Relaxed surfaces of Ba2InNbO6 (Fm-3m)

Miller indices refer to the conventional cell with roughly a = 8.3 Å. A slab's termination, or an adsorbate's site, needn't be the most stable one. Unless it was free, the lattice is the bulk crystal's, which may come from another functional.

A (100) slab (6 Ba, 3 In, 3 Nb and 18 O atoms), relaxed in r2SCAN with the first 10 atoms held:
30
Lattice="5.874 0 0 0 5.874 0 0 0 26.2692" pbc="T T F"
Nb 0 0 12.054
O 1.408 1.408 12.054
O 4.466 1.408 12.054
In 2.937 2.937 12.054
O 1.408 4.466 12.054
O 4.466 4.466 12.054
O 0 0 14.045
Ba 2.937 0 14.13
Ba 0 2.937 14.13
O 2.937 2.937 14.216
In 0 0 7.91
O 1.544 1.544 7.912
O 4.33 1.544 7.912
O 1.544 4.33 7.912
O 4.33 4.33 7.912
Nb 2.937 2.937 8.027
Ba 2.937 0 9.892
Ba 0 2.937 9.892
O 2.937 2.937 9.899
O 0 0 10.05
O 1.531 1.531 16.215
O 4.343 1.531 16.215
Nb 2.937 2.937 16.235
O 1.531 4.343 16.215
O 4.343 4.343 16.215
In 0 0 16.26
Ba 2.937 0 18.138
Ba 0 2.937 18.138
O 2.937 2.937 18.194
O 0 0 18.378

A (100) slab (12 Ba, 6 In, 6 Nb and 36 O atoms), relaxed in r2SCAN:
60
Lattice="8.3071 0 0 0 8.3071 0 0 0 28.2606" pbc="T T F"
O 7.992 0 8.016
O 4.468 4.154 8.016
Ba 6.23 2.077 8.199
Ba 6.23 6.23 8.199
Nb 0.112 0 9.821
O 6.129 0 9.833
Nb 4.042 4.154 9.821
O 6.331 4.154 9.833
O 8.225 2.009 9.945
O 4.236 2.145 9.945
O 4.236 6.162 9.945
O 8.225 6.298 9.945
O 2 0 9.986
O 2.154 4.154 9.986
In 4.068 0 10.087
In 0.085 4.154 10.087
O 8.21 0 11.913
O 4.251 4.154 11.913
Ba 6.23 2.077 12.035
Ba 6.23 6.23 12.035
Ba 2.077 2.077 12.059
Ba 2.077 6.23 12.059
O 4.089 0 12.161
O 0.064 4.154 12.161
O 2.131 0 14.13
Nb 4.137 0 14.13
O 6.11 0 14.13
In 8.278 0 14.13
O 4.136 1.988 14.13
O 0.017 2.165 14.13
Nb 0.017 4.154 14.13
O 2.022 4.154 14.13
In 4.183 4.154 14.13
O 6.35 4.154 14.13
O 0.017 6.142 14.13
O 4.136 6.319 14.13
O 4.089 0 16.1
O 0.064 4.154 16.1
Ba 2.077 2.077 16.201
Ba 6.23 2.077 16.225
Ba 2.077 6.23 16.201
Ba 6.23 6.23 16.225
O 8.21 0 16.348
O 4.251 4.154 16.348
In 4.068 0 18.174
In 0.085 4.154 18.174
O 2 0 18.275
O 8.225 2.009 18.315
O 4.236 2.145 18.315
O 2.154 4.154 18.275
O 4.236 6.162 18.315
O 8.225 6.298 18.315
Nb 0.112 0 18.439
O 6.129 0 18.428
Nb 4.042 4.154 18.439
O 6.331 4.154 18.428
Ba 6.23 2.077 20.062
Ba 6.23 6.23 20.062
O 7.992 0 20.244
O 4.468 4.154 20.244

A (311) slab (10 Ba, 5 In, 5 Nb and 30 O atoms), relaxed in r2SCAN with the first 16 atoms held:
50
Lattice="5.874 0 0 -2.937 9.7409 0 0 0 28.3234" pbc="T T F"
Nb 0 5.313 12.309
Ba 0 1.771 12.935
O -1.408 6.587 12.909
O 1.408 6.587 12.909
O 2.937 1.735 13.012
In 2.937 7.97 13.561
O 0 4.464 14.11
Ba 2.937 4.428 14.187
O -1.408 9.353 14.213
O 1.408 9.353 14.213
Nb 2.937 0.886 14.814
O 1.529 2.159 15.414
O 4.345 2.159 15.414
Ba 0 7.084 15.44
O 2.937 7.048 15.517
In 0 3.542 16.066
O -0.001 5.556 7.536
Ba 2.935 1.108 8.117
O 0.004 1.069 8.151
In -0.001 7.186 8.57
O 2.935 3.432 9.094
Ba 0 3.635 9.061
O -1.492 8.501 9.161
O 1.482 8.51 9.159
Nb 0 0.049 9.723
Ba 2.937 6.212 10.433
O 1.425 1.192 10.519
O 4.453 1.197 10.518
O 0.001 6.171 10.527
In 2.937 2.685 11.026
O 2.935 8.796 11.608
Ba 0 8.867 11.631
O 1.416 4.047 11.774
O 4.456 4.049 11.773
Ba 2.937 9.602 16.513
O 2.938 0.069 16.672
O 1.502 4.895 16.807
O 4.371 4.896 16.804
Nb 2.938 6.184 17.483
Ba 2.936 2.715 17.805
O -1.469 7.438 18.031
O 1.471 7.438 18.031
O -0.004 2.588 18.063
In 0 8.879 18.535
O 2.941 5.174 19.057
Ba -0.002 5.204 19.188
O 1.543 0.517 19.383
O 4.327 0.517 19.39
Nb -0.001 1.532 19.627
O 0.003 2.864 20.817

A (211) slab (12 Ba, 6 In, 6 Nb and 36 O atoms), relaxed in r2SCAN:
60
Lattice="5.874 0 0 0 14.3882 0 0 0 26.0438" pbc="T T F"
O 3.079 1.133 7.481
O 3.083 8.503 7.597
Ba 2.88 13.379 8.492
Ba 3.061 6.076 8.796
In 3.035 2.476 8.863
O 0.078 6.154 8.996
Nb 3.009 9.62 8.998
O 0.304 13.523 8.99
O 1.444 10.559 9.319
O 4.408 10.785 9.379
O 1.564 3.739 9.582
O 4.525 3.717 9.6
Nb 0.104 4.858 10.341
In 0.093 12.015 10.33
O 3.05 8.37 10.397
Ba 0.081 1.154 10.452
O 3.01 1.103 10.563
Ba 0.099 8.323 10.643
O 1.53 5.966 11.293
O 4.545 5.953 11.308
O 1.685 13.119 11.509
O 4.451 13.187 11.477
O 0.112 3.674 12.043
O 0.107 10.686 12.083
Ba 3.038 3.664 12.2
Nb 3.037 14.339 12.18
In 3.038 7.138 12.284
Ba 3.05 10.846 12.309
O 1.613 1.123 13.005
O 4.447 1.144 13.01
O 1.51 8.448 13.034
O 4.55 8.469 13.039
Ba 0.113 13.135 13.735
In 0.101 2.454 13.759
Ba 0.101 5.928 13.844
Nb 0.1 9.641 13.863
O 3.049 5.918 14.001
O 3.044 13.294 13.961
O 4.622 10.862 14.535
O 1.514 10.793 14.567
O 1.608 3.639 14.736
O 4.467 3.626 14.751
Ba 3.036 1.269 15.401
O 0.073 8.489 15.48
O 0.113 1.222 15.647
Ba 3.018 8.439 15.592
Nb 3.041 4.734 15.703
In 3.03 11.965 15.713
O 1.588 5.876 16.443
O 4.501 5.853 16.462
O 1.471 13.196 16.665
O 4.381 13.422 16.725
O 3.015 3.439 17.048
Nb 0.072 14.361 17.046
O 3.241 10.457 17.054
Ba 0.124 3.517 17.247
In 0.098 7.116 17.181
Ba 5.817 10.601 17.551
O 0.146 1.089 18.447
O 0.142 8.459 18.563

A (210) slab (12 Ba, 6 In, 6 Nb and 36 O atoms), relaxed in r2SCAN:
60
Lattice="8.3071 0 0 -4.1535 9.2876 0 0 0 26.9451" pbc="T T F"
O 3.893 7.726 7.964
Ba 6.322 3.018 8.121
O 6.152 0.327 8.6
O -2.125 9.155 8.832
O 4.337 4.54 8.946
O -0.245 4.9 8.882
In 4.134 0.114 9.023
Nb -4.099 9.202 8.961
O -0.076 1.832 9.44
Ba 2.064 6.254 9.412
Ba -2.1 6.426 9.784
O 4.097 1.9 9.984
In 0.03 3.727 10.611
O 0.116 8.066 10.591
O 2.157 3.843 10.748
Nb 4.111 3.769 10.654
O 4.03 8.518 10.669
O 6.15 3.606 10.786
O 4.198 5.578 11.487
Ba 2.097 1.008 11.708
Ba 6.212 0.996 11.669
O -0.05 5.571 11.849
O -1.987 7.531 12.431
O 0.076 2.589 12.547
O 4.09 2.924 12.548
Nb 0.019 7.38 12.534
O 1.982 7.411 12.592
In 4.146 7.416 12.572
O 0.009 9.273 13.289
Ba 6.201 4.623 13.464
Ba 2.106 4.665 13.481
O 8.298 0.015 13.656
Nb -0.019 1.908 14.412
In 4.161 1.872 14.373
O 6.326 1.876 14.353
O 4.217 6.364 14.397
O -0.076 6.698 14.398
O 1.987 1.757 14.514
O 0.05 3.717 15.097
Ba -2.097 8.28 15.238
Ba 2.095 8.292 15.276
O 4.109 3.709 15.458
O -2.157 5.445 16.197
O 2.157 5.681 16.159
O 4.277 0.77 16.276
Nb 4.197 5.518 16.291
In -0.03 5.561 16.334
O -0.116 1.221 16.354
O 4.21 7.388 16.962
Ba 2.1 2.862 17.161
Ba 6.243 3.034 17.533
O 0.076 7.455 17.505
In 4.173 9.173 17.922
Nb 4.099 0.086 17.984
O 3.971 4.748 17.999
O 2.125 0.132 18.113
O 0.245 4.388 18.063
O 2.155 8.96 18.345
Ba 1.985 6.269 18.824
O 4.415 1.562 18.981
